Relaxed crystal structures

Pd3Pb2Te2 (Pmmn), relaxed in PBE:
{"group": "Pmmn", "origin": 2, "cell": {"a": 6.044, "b": 8.729, "c": 6.579}, "sites": [["Pd", "2a", 0.25, 0.25, 0.2009], ["Pd", "4c", 0, 0, 0], ["Pb", "2a", 0.25, 0.25, 0.749], ["Pb", "2b", 0.25, 0.75, 0.8022], ["Te", "4e", 0.25, 0.5393, 0.324]]}

LaPdPb (P-62m), relaxed in PBE:
{"group": "P-62m", "cell": {"a": 7.904, "c": 4.24}, "sites": [["La", "3f", 0.5888, 0, 0], ["Pb", "3g", 0.2538, 0, 0.5], ["Pd", "1a", 0, 0, 0], ["Pd", "2d", "1/3", "2/3", 0.5]]}

CaPdPb (Pnma), relaxed in PBE:
{"group": "Pnma", "cell": {"a": 7.402, "b": 4.734, "c": 8.38}, "sites": [["Ca", "4c", 0.0213, 0.25, 0.6903], ["Pd", "4c", 0.2768, 0.25, 0.3931], ["Pb", "4c", 0.1698, 0.25, 0.0722]]}

Li2PdPb (F-43m), relaxed in PBE:
{"group": "F-43m", "cell": {"a": 6.535}, "sites": [["Pb", "4a", 0, 0, 0], ["Li", "4b", 0.5, 0.5, 0.5], ["Pd", "4c", 0.25, 0.25, 0.25], ["Li", "4d", 0.75, 0.75, 0.75]]}

Ca2PdPb (Fm-3m), relaxed in PBE:
{"group": "Fm-3m", "cell": {"a": 7.473}, "sites": [["Pb", "4a", 0, 0, 0], ["Pd", "4b", 0.5, 0.5, 0.5], ["Ca", "8c", 0.25, 0.25, 0.25]]}

Y2PdPb (Fm-3m), relaxed in PBE:
{"group": "Fm-3m", "cell": {"a": 7.379}, "sites": [["Pb", "4a", 0, 0, 0], ["Pd", "4b", 0.5, 0.5, 0.5], ["Y", "8c", 0.25, 0.25, 0.25]]}

Yb2PdPb (Fm-3m), relaxed in PBE:
{"group": "Fm-3m", "cell": {"a": 7.398}, "sites": [["Pb", "4a", 0, 0, 0], ["Pd", "4b", 0.5, 0.5, 0.5], ["Yb", "8c", 0.25, 0.25, 0.25]]}

Na2PdPb (F-43m), relaxed in PBE:
{"group": "F-43m", "cell": {"a": 7.076}, "sites": [["Pb", "4a", 0, 0, 0], ["Na", "4b", 0.5, 0.5, 0.5], ["Pd", "4c", 0.25, 0.25, 0.25], ["Na", "4d", 0.75, 0.75, 0.75]]}

EuPdPb (Pnma), relaxed in PBE:
{"group": "Pnma", "cell": {"a": 7.548, "b": 4.812, "c": 8.369}, "sites": [["Eu", "4c", 0.022, 0.25, 0.6924], ["Pd", "4c", 0.2795, 0.25, 0.3997], ["Pb", "4c", 0.1708, 0.25, 0.0759]]}

BaPdPb (P63/mmc), relaxed in PBE:
{"group": "P6_3/mmc", "cell": {"a": 4.8, "c": 9.669}, "sites": [["Ba", "2a", 0, 0, 0], ["Pd", "2c", "1/3", "2/3", 0.25], ["Pb", "2d", "1/3", "2/3", 0.75]]}

Sc2PdPb (Fm-3m), relaxed in PBE:
{"group": "Fm-3m", "cell": {"a": 6.973}, "sites": [["Pb", "4a", 0, 0, 0], ["Pd", "4b", 0.5, 0.5, 0.5], ["Sc", "8c", 0.25, 0.25, 0.25]]}

YPdPb (F-43m), relaxed in PBE:
{"group": "F-43m", "cell": {"a": 6.743}, "sites": [["Y", "4a", 0, 0, 0], ["Pb", "4b", 0.5, 0.5, 0.5], ["Pd", "4c", 0.25, 0.25, 0.25]]}

YPdPb (P-62m), relaxed in PBE:
{"group": "P-62m", "cell": {"a": 7.883, "c": 3.866}, "sites": [["Y", "3f", 0.6021, 0, 0], ["Pb", "3g", 0.2684, 0, 0.5], ["Pd", "1a", 0, 0, 0], ["Pd", "2d", "1/3", "2/3", 0.5]]}
